Relaxed structures from a DFT study of interstitial Ag at the 30° Shockley partial in Si (Fd-3m)

They can include metastable forms and reference structures, such as a clean host or a free molecule. Learned potentials proposed many of the starting structures, and made any amorphous part.

The host alone in the dipole's cell (Si576), relaxed in r2SCAN:
576
Lattice="20.5541 -18.8822 0.9265 19.5229 18.8822 -0.7957 0 0 15.3992" pbc="T T T"
Si 11.992 9.029 -0.319
Si 27.567 9.825 -0.264
Si 16.501 5.888 -0.152
Si 25.383 6.671 -0.176
Si 25.362 9.02 -0.184
Si 14.233 9.809 -0.203
Si 14.258 12.177 -0.181
Si 16.552 3.532 -0.086
Si 23.228 3.53 -0.073
Si 23.173 5.883 -0.125
Si 18.726 6.667 -0.123
Si 18.707 9.024 -0.138
Si 20.931 9.806 -0.134
Si 20.939 12.163 -0.105
Si 23.159 12.949 -0.131
Si 16.5 12.952 -0.116
Si 23.193 15.305 -0.065
Si 21.02 2.74 -0.047
Si 16.558 15.312 -0.042
Si 18.8 16.106 -0.016
Si 12.38 -0.411 0.14
Si 18.916 -0.398 0.081
Si 14.553 0.389 0.067
Si 21.121 0.386 0.061
Si 12.423 -2.778 0.266
Si 25.759 -2.746 0.252
Si 28.088 -6.66 0.402
Si 10.288 -6.034 0.435
Si 10.284 -3.726 0.436
Si 30.329 -3.444 0.444
Si 30.324 -5.836 0.503
Si 8.048 -6.725 0.556
Si 5.877 -2.773 0.672
Si 32.599 -2.716 0.828
Si 5.95 -0.392 0.85
Si 3.786 0.409 0.941
Si 39.549 -0.408 1.067
Si 37.359 0.397 1.12
Si 4.063 2.764 1.163
Si 6.332 3.529 1.243
Si 32.82 -0.375 1.282
Si 6.377 5.894 1.318
Si 33.115 3.609 1.434
Si 33.133 5.948 1.479
Si 8.626 6.647 1.517
Si 28.701 6.718 1.609
Si 28.688 9.056 1.631
Si 10.876 9.841 1.578
Si 9.186 -0.624 1.717
Si 10.95 2.693 1.68
Si 30.906 2.875 1.652
Si 13.136 5.879 1.68
Si 26.506 5.897 1.737
Si 15.357 9.03 1.736
Si 13.174 3.516 1.761
Si 26.549 3.544 1.788
Si 19.843 5.88 1.81
Si 15.368 6.668 1.758
Si 22.061 6.664 1.8
Si 22.038 9.017 1.788
Si 17.59 9.809 1.783
Si 24.254 9.799 1.75
Si 24.254 12.148 1.776
Si 17.606 12.169 1.812
Si 19.836 12.953 1.829
Si 28.831 -0.378 1.943
Si 24.48 0.391 1.939
Si 17.681 2.743 1.862
Si 24.351 2.745 1.852
Si 19.898 3.526 1.867
Si 19.886 15.31 1.901
Si 22.112 16.107 1.884
Si 15.598 -0.4 2.041
Si 22.275 -0.401 1.976
Si 11.247 0.367 2.037
Si 17.803 0.391 2.003
Si 17.963 -16.116 2.096
Si 20.188 -15.32 2.079
Si 20.18 -3.536 2.112
Si 15.726 -2.754 2.128
Si 22.397 -2.753 2.117
Si 20.239 -12.962 2.15
Si 15.822 -12.157 2.204
Si 22.469 -12.179 2.167
Si 15.822 -9.808 2.229
Si 22.487 -9.819 2.196
Si 18.038 -9.026 2.192
Si 24.719 -9.041 2.243
Si 18.016 -6.673 2.179
Si 24.709 -6.678 2.222
Si 13.571 -5.905 2.242
Si 20.234 -5.89 2.169
Si 13.528 -3.552 2.192
Si 26.903 -3.527 2.218
Si 11.388 -9.064 2.349
Si 26.94 -5.89 2.3
Si 9.169 -2.884 2.328
Si 29.127 -2.704 2.3
Si 30.891 0.615 2.263
Si 29.201 -9.852 2.401
Si 11.375 -6.726 2.371
Si 31.45 -6.659 2.462
Si 6.942 -5.956 2.5
Si 6.961 -3.617 2.547
Si 33.699 -5.905 2.661
Si 33.743 -3.54 2.736
Si 7.256 0.365 2.698
Si 36.012 -2.773 2.817
Si 2.715 -0.406 2.86
Si 0.524 0.398 2.912
Si 36.288 -0.419 3.038
Si 34.124 0.383 3.131
Si 7.477 2.706 3.151
Si 34.198 2.764 3.309
Si 32.028 6.717 3.424
Si 9.748 3.433 3.536
Si 29.792 3.718 3.543
Si 9.753 5.824 3.476
Si 29.788 6.027 3.544
Si 11.993 9.03 3.532
Si 11.988 6.649 3.577
Si 14.231 9.814 3.649
Si 27.582 9.811 3.585
Si 14.319 2.736 3.728
Si 27.654 2.77 3.714
Si 16.495 5.883 3.699
Si 23.183 5.882 3.723
Si 18.722 6.665 3.727
Si 25.394 6.674 3.671
Si 18.706 9.023 3.711
Si 25.368 9.024 3.665
Si 20.93 9.807 3.715
Si 14.252 12.183 3.674
Si 20.945 12.165 3.743
Si 16.495 12.954 3.74
Si 23.167 12.951 3.717
Si 27.697 0.402 3.84
Si 21.028 2.742 3.801
Si 16.545 3.526 3.766
Si 23.236 3.528 3.775
Si 16.546 15.314 3.817
Si 23.214 15.309 3.78
Si 18.786 16.106 3.84
Si 18.958 -0.396 3.919
Si 25.526 -0.399 3.913
Si 14.44 0.386 3.948
Si 21.163 0.388 3.898
Si 21.274 -16.116 3.996
Si 16.882 -15.314 4.045
Si 23.517 -15.322 4.022
Si 19.058 -2.75 4.026
Si 12.227 -0.429 4.047
Si 16.917 -12.958 4.111
Si 23.575 -12.963 4.095
Si 19.137 -12.172 4.085
Si 19.145 -9.815 4.114
Si 21.369 -9.034 4.118
Si 21.351 -6.677 4.103
Si 16.903 -5.892 4.105
Si 23.577 -5.898 4.131
Si 16.85 -3.539 4.052
Si 23.526 -3.542 4.065
Si 12.416 -2.775 4.123
Si 25.746 -2.746 4.105
Si 25.817 -12.188 4.16
Si 12.509 -9.833 4.244
Si 25.843 -9.821 4.182
Si 14.713 -9.028 4.164
Si 14.693 -6.679 4.155
Si 28.084 -9.041 4.299
Si 28.092 -6.661 4.251
Si 10.245 -5.914 4.293
Si 30.331 -5.841 4.349
Si 10.225 -3.553 4.3
Si 30.344 -3.453 4.287
Si 8.046 -6.725 4.407
Si 5.917 -2.792 4.514
Si 6.13 -0.43 4.636
Si 32.628 -2.734 4.658
Si 3.923 0.391 4.745
Si 30.935 0.612 4.718
Si 32.985 -0.404 5.028
Si 39.49 -0.408 4.958
Si 37.298 0.396 5.023
Si 4.082 2.755 5.002
Si 6.346 3.519 5.077
Si 6.385 5.887 5.159
Si 33.133 3.614 5.255
Si 33.14 5.951 5.325
Si 30.932 2.865 5.373
Si 8.631 6.645 5.363
Si 10.875 9.842 5.429
Si 10.922 2.68 5.545
Si 13.127 5.869 5.533
Si 28.697 6.723 5.507
Si 28.688 9.059 5.506
Si 13.159 3.501 5.616
Si 26.543 3.547 5.639
Si 26.5 5.899 5.594
Si 15.361 6.66 5.608
Si 22.062 6.664 5.646
Si 15.356 9.024 5.584
Si 22.038 9.016 5.636
Si 17.589 9.804 5.632
Si 24.253 9.797 5.6
Si 24.249 12.146 5.63
Si 28.987 -0.358 5.692
Si 17.686 2.745 5.708
Si 24.346 2.745 5.71
Si 19.902 3.527 5.714
Si 19.846 5.882 5.657
Si 17.611 12.164 5.659
Si 19.84 12.952 5.676
Si 19.893 15.309 5.744
Si 22.121 16.107 5.724
Si 15.633 -0.4 5.846
Si 17.829 0.392 5.824
Si 24.445 0.391 5.833
Si 20.181 -15.319 5.935
Si 22.249 -0.402 5.855
Si 17.953 -16.116 5.955
Si 20.235 -12.961 6.003
Si 15.826 -12.154 6.05
Si 22.465 -12.174 6.02
Si 22.487 -9.814 6.047
Si 18.039 -9.025 6.044
Si 18.014 -6.672 6.033
Si 20.231 -5.891 6.022
Si 13.534 -3.556 6.041
Si 20.176 -3.537 5.965
Si 15.732 -2.754 5.969
Si 22.392 -2.755 5.971
Si 11.089 0.348 5.987
Si 15.823 -9.806 6.08
Si 24.721 -9.034 6.095
Si 24.716 -6.671 6.071
Si 13.576 -5.908 6.085
Si 26.95 -5.879 6.146
Si 26.918 -3.511 6.064
Si 29.154 -2.69 6.135
Si 11.388 -9.067 6.174
Si 11.379 -6.73 6.172
Si 29.202 -9.854 6.25
Si 31.445 -6.657 6.316
Si 9.143 -2.873 6.306
Si 6.936 -5.959 6.355
Si 6.943 -3.622 6.426
Si 33.691 -5.898 6.519
Si 33.73 -3.53 6.602
Si 35.993 -2.765 6.677
Si 2.777 -0.405 6.657
Si 0.584 0.398 6.722
Si 7.09 0.394 6.652
Si 36.151 -0.401 6.934
Si 9.141 -0.621 6.962
Si 33.944 0.421 7.043
Si 7.448 2.723 7.021
Si 34.157 2.783 7.166
Si 9.745 5.829 7.33
Si 32.03 6.717 7.272
Si 9.732 3.441 7.392
Si 29.851 3.545 7.379
Si 29.831 5.906 7.387
Si 11.984 6.649 7.428
Si 11.992 9.029 7.38
Si 27.567 9.825 7.435
Si 16.501 5.888 7.548
Si 25.383 6.671 7.524
Si 25.362 9.02 7.515
Si 14.233 9.809 7.497
Si 14.258 12.177 7.518
Si 27.851 0.419 7.633
Si 14.332 2.736 7.574
Si 27.661 2.765 7.557
Si 16.552 3.532 7.614
Si 23.228 3.53 7.627
Si 23.173 5.883 7.574
Si 18.726 6.667 7.576
Si 18.707 9.024 7.561
Si 20.931 9.806 7.566
Si 20.939 12.163 7.595
Si 23.158 12.949 7.569
Si 16.5 12.952 7.584
Si 23.193 15.305 7.635
Si 25.638 -0.396 7.731
Si 21.02 2.74 7.653
Si 16.558 15.312 7.658
Si 18.8 16.106 7.683
Si 21.287 -16.116 7.839
Si 12.38 -0.411 7.839
Si 18.916 -0.398 7.78
Si 14.552 0.389 7.767
Si 21.12 0.386 7.76
Si 16.86 -15.317 7.899
Si 23.528 -15.324 7.862
Si 23.581 -12.965 7.939
Si 19.131 -12.174 7.937
Si 16.841 -3.537 7.904
Si 23.533 -3.536 7.913
Si 19.05 -2.751 7.878
Si 16.908 -12.959 7.963
Si 25.823 -12.194 8.005
Si 19.145 -9.816 7.964
Si 25.845 -9.825 8.029
Si 14.707 -9.033 8.015
Si 21.37 -9.032 7.969
Si 14.683 -6.683 8.008
Si 21.355 -6.675 7.952
Si 16.894 -5.891 7.957
Si 23.582 -5.894 7.98
Si 12.423 -2.779 7.965
Si 25.759 -2.746 7.952
Si 12.494 -9.818 8.095
Si 28.084 -9.041 8.147
Si 28.088 -6.66 8.102
Si 10.288 -6.034 8.135
Si 10.284 -3.726 8.136
Si 30.329 -3.444 8.143
Si 30.324 -5.836 8.203
Si 8.048 -6.725 8.255
Si 5.877 -2.773 8.371
Si 32.599 -2.716 8.528
Si 5.95 -0.392 8.549
Si 3.786 0.409 8.641
Si 39.55 -0.408 8.767
Si 37.359 0.397 8.819
Si 4.063 2.764 8.862
Si 6.331 3.53 8.942
Si 32.82 -0.375 8.981
Si 6.377 5.894 9.018
Si 33.115 3.609 9.133
Si 33.133 5.948 9.179
Si 8.626 6.648 9.217
Si 28.701 6.718 9.308
Si 28.688 9.056 9.331
Si 10.876 9.841 9.278
Si 9.186 -0.624 9.417
Si 10.95 2.693 9.379
Si 30.906 2.875 9.351
Si 13.136 5.879 9.379
Si 26.506 5.897 9.437
Si 15.357 9.03 9.436
Si 13.174 3.516 9.461
Si 26.549 3.544 9.487
Si 19.843 5.88 9.51
Si 15.368 6.668 9.457
Si 22.061 6.664 9.5
Si 22.038 9.017 9.487
Si 17.59 9.809 9.483
Si 24.254 9.799 9.45
Si 24.254 12.148 9.475
Si 17.606 12.169 9.512
Si 19.836 12.953 9.529
Si 28.831 -0.378 9.643
Si 24.48 0.391 9.638
Si 17.681 2.743 9.562
Si 24.351 2.745 9.551
Si 19.898 3.526 9.567
Si 19.886 15.31 9.601
Si 22.112 16.107 9.584
Si 15.598 -0.4 9.741
Si 22.275 -0.401 9.676
Si 11.247 0.367 9.736
Si 17.804 0.391 9.702
Si 17.962 -16.116 9.795
Si 20.188 -15.32 9.778
Si 20.18 -3.536 9.812
Si 15.726 -2.754 9.828
Si 22.397 -2.753 9.817
Si 20.239 -12.962 9.85
Si 15.822 -12.157 9.904
Si 22.469 -12.179 9.867
Si 15.822 -9.808 9.929
Si 22.486 -9.819 9.896
Si 18.038 -9.026 9.892
Si 24.719 -9.041 9.943
Si 18.016 -6.673 9.879
Si 24.709 -6.678 9.921
Si 13.571 -5.905 9.942
Si 20.234 -5.89 9.869
Si 13.528 -3.552 9.892
Si 26.903 -3.527 9.918
Si 11.387 -9.064 10.048
Si 26.94 -5.89 10
Si 9.17 -2.884 10.028
Si 29.127 -2.704 9.999
Si 30.891 0.615 9.962
Si 29.201 -9.852 10.101
Si 11.375 -6.726 10.071
Si 31.45 -6.659 10.162
Si 6.942 -5.956 10.2
Si 6.961 -3.617 10.246
Si 33.699 -5.905 10.36
Si 33.743 -3.54 10.436
Si 7.256 0.365 10.397
Si 36.011 -2.773 10.516
Si 2.715 -0.406 10.559
Si 0.524 0.398 10.612
Si 36.288 -0.418 10.738
Si 34.124 0.382 10.83
Si 7.477 2.706 10.85
Si 34.198 2.764 11.008
Si 32.028 6.718 11.123
Si 9.748 3.432 11.235
Si 29.792 3.718 11.243
Si 9.753 5.824 11.176
Si 29.788 6.026 11.244
Si 11.993 9.03 11.231
Si 11.988 6.649 11.277
Si 14.231 9.814 11.349
Si 27.582 9.811 11.284
Si 14.319 2.736 11.427
Si 27.654 2.77 11.414
Si 16.495 5.883 11.399
Si 23.183 5.882 11.422
Si 18.721 6.665 11.427
Si 25.394 6.674 11.371
Si 18.706 9.023 11.41
Si 25.368 9.024 11.364
Si 20.931 9.807 11.415
Si 14.252 12.183 11.374
Si 20.945 12.165 11.442
Si 16.495 12.954 11.44
Si 23.167 12.951 11.416
Si 27.697 0.402 11.539
Si 21.028 2.741 11.5
Si 16.545 3.526 11.466
Si 23.236 3.528 11.475
Si 16.546 15.314 11.517
Si 23.214 15.309 11.48
Si 18.786 16.106 11.54
Si 18.958 -0.396 11.618
Si 25.525 -0.399 11.612
Si 14.44 0.386 11.648
Si 21.163 0.388 11.598
Si 21.274 -16.116 11.696
Si 16.882 -15.314 11.744
Si 23.516 -15.322 11.721
Si 19.058 -2.75 11.726
Si 12.227 -0.429 11.746
Si 16.917 -12.958 11.811
Si 23.575 -12.963 11.795
Si 19.136 -12.172 11.784
Si 19.145 -9.815 11.813
Si 21.369 -9.034 11.817
Si 21.351 -6.677 11.802
Si 16.904 -5.892 11.805
Si 23.577 -5.898 11.831
Si 16.85 -3.539 11.752
Si 23.526 -3.542 11.765
Si 12.416 -2.775 11.823
Si 25.746 -2.746 11.805
Si 25.817 -12.188 11.86
Si 12.509 -9.833 11.944
Si 25.843 -9.821 11.882
Si 14.713 -9.028 11.864
Si 14.693 -6.679 11.855
Si 28.084 -9.041 11.998
Si 28.092 -6.661 11.951
Si 10.245 -5.914 11.993
Si 30.331 -5.841 12.048
Si 10.225 -3.553 12
Si 30.344 -3.453 11.987
Si 8.046 -6.725 12.107
Si 5.918 -2.792 12.214
Si 6.131 -0.43 12.336
Si 32.628 -2.734 12.358
Si 3.923 0.391 12.445
Si 30.935 0.612 12.418
Si 32.985 -0.404 12.728
Si 39.49 -0.408 12.657
Si 37.298 0.396 12.722
Si 4.082 2.755 12.702
Si 6.345 3.519 12.776
Si 6.385 5.887 12.859
Si 33.133 3.614 12.954
Si 33.14 5.951 13.024
Si 30.933 2.865 13.073
Si 8.631 6.645 13.062
Si 10.875 9.842 13.128
Si 10.922 2.68 13.244
Si 13.127 5.869 13.233
Si 28.697 6.723 13.207
Si 28.688 9.059 13.205
Si 13.159 3.501 13.315
Si 26.543 3.547 13.339
Si 26.5 5.899 13.294
Si 15.361 6.66 13.308
Si 22.063 6.663 13.346
Si 15.356 9.024 13.284
Si 22.037 9.016 13.335
Si 17.589 9.804 13.332
Si 24.253 9.797 13.299
Si 24.249 12.146 13.329
Si 28.987 -0.358 13.392
Si 17.686 2.745 13.408
Si 24.346 2.745 13.409
Si 19.902 3.527 13.414
Si 19.846 5.881 13.357
Si 17.61 12.164 13.359
Si 19.84 12.951 13.375
Si 19.893 15.309 13.443
Si 22.121 16.107 13.424
Si 15.633 -0.4 13.545
Si 17.829 0.392 13.523
Si 24.445 0.391 13.533
Si 20.181 -15.319 13.635
Si 22.249 -0.402 13.555
Si 17.953 -16.116 13.655
Si 20.235 -12.961 13.703
Si 15.826 -12.154 13.749
Si 22.465 -12.174 13.72
Si 22.487 -9.814 13.746
Si 18.039 -9.025 13.743
Si 18.014 -6.672 13.733
Si 20.231 -5.891 13.721
Si 13.535 -3.556 13.74
Si 20.176 -3.537 13.664
Si 15.732 -2.754 13.669
Si 22.392 -2.755 13.67
Si 11.09 0.348 13.686
Si 15.823 -9.806 13.779
Si 24.721 -9.034 13.794
Si 24.716 -6.671 13.77
Si 13.576 -5.908 13.785
Si 26.95 -5.879 13.846
Si 26.918 -3.511 13.763
Si 29.155 -2.69 13.834
Si 29.202 -9.854 13.95
Si 11.388 -9.067 13.874
Si 11.379 -6.73 13.872
Si 31.445 -6.657 14.016
Si 9.143 -2.873 14.006
Si 6.936 -5.959 14.055
Si 6.943 -3.622 14.125
Si 33.691 -5.898 14.219
Si 33.73 -3.53 14.302
Si 35.993 -2.765 14.377
Si 2.777 -0.405 14.357
Si 0.584 0.398 14.422
Si 7.09 0.394 14.351
Si 36.151 -0.401 14.634
Si 9.141 -0.621 14.661
Si 33.944 0.421 14.742
Si 7.447 2.724 14.721
Si 34.158 2.783 14.866
Si 9.746 5.829 15.03
Si 32.03 6.717 14.972
Si 9.732 3.441 15.092
Si 29.851 3.545 15.079
Si 29.831 5.906 15.086
Si 11.984 6.649 15.128
Si 27.851 0.419 15.332
Si 14.332 2.736 15.273
Si 27.661 2.765 15.256
Si 25.638 -0.396 15.431
Si 21.288 -16.116 15.539
Si 16.861 -15.318 15.599
Si 23.528 -15.324 15.561
Si 23.581 -12.965 15.638
Si 19.131 -12.174 15.636
Si 16.841 -3.537 15.604
Si 23.533 -3.536 15.612
Si 19.05 -2.751 15.578
Si 16.908 -12.96 15.662
Si 25.823 -12.194 15.704
Si 19.146 -9.816 15.664
Si 25.845 -9.825 15.729
Si 14.708 -9.032 15.715
Si 21.37 -9.032 15.668
Si 14.683 -6.683 15.708
Si 21.356 -6.675 15.652
Si 16.894 -5.891 15.656
Si 23.582 -5.894 15.679
Si 12.494 -9.818 15.794
Si 28.084 -9.041 15.847
